MgAu4P2 (P42/mnm)

This crystal was derived from MgCu4P2 (P42/mnm; itself a constructed crystal) by replacing Cu by Au.

How was it computed?
Structure relaxed by r2SCAN in the program VASP. Relaxed separately: PBEsol (VASP) and the machine-learned potential MACE-MPA-0.

Computing times, on virtual CPUs of a shared Intel Xeon server
Method | k-points | One run
r2SCAN (VASP) | 4×4×7 | not given
r2SCAN (GPAW) | 4×4×7 | 3 min on 8 CPUs
PBEsol (VASP) | 4×4×7 | not given
rSCAN (VASP) | 4×4×7 | not given
HSE06 (VASP) | 4×4×8 | not given
MACE-MPA-0 | n/a | under 1 s on 1 CPU
One run is the wall time to compute the 14-atom cell from scratch, at fixed geometry with those k-points, plus any analysis of its bands, orbitals and charges, which differs between methods. HSE06 (VASP) takes its exact exchange from every second k-point along each axis.

A machine-learned potential finds that this structure, once disturbed, distorts and gains at least 184 meV per atom. The formation energy's elemental references include orthorhombic P. The density of states is a broadened average over interpolated bands, and can be 20% or more from the value at the Fermi level itself.

What does the calculation predict?
Formation energy (eV/atom): r2SCAN gives −0.054, PBEsol gives −0.067, MACE-MPA-0 gives −0.029
Volume per atom (Å³): r2SCAN gives 18.71, PBEsol gives 17.96, MACE-MPA-0 gives 19.15
Density of states within 0.4 eV of E_F (states/eV per atom): r2SCAN gives 0.15, PBEsol gives 0.20

It has no band gap in r2SCAN. It has none in HSE06 either.

What is known of its stability?
At 0 K, MACE-MPA-0 finds it unstable, with imaginary vibration at the zone centre (down to 34i cm⁻¹).

Where are the atoms?
The crystal is tetragonal (P42/mnm). Its primitive cell in extended XYZ format, in Å:
14
Lattice="8.0436 0 0 0 8.0436 0 0 0 4.0486" pbc="T T T"
Mg 0 0 0
Mg 4.022 4.022 2.024
P 1.882 1.882 0
P 6.161 6.161 0
P 2.14 5.904 2.024
P 5.904 2.14 2.024
Au 1.793 4.235 0
Au 6.25 3.809 0
Au 7.831 5.815 2.024
Au 0.213 2.229 2.024
Au 5.815 7.831 2.024
Au 2.229 0.213 2.024
Au 3.809 6.25 0
Au 4.235 1.793 0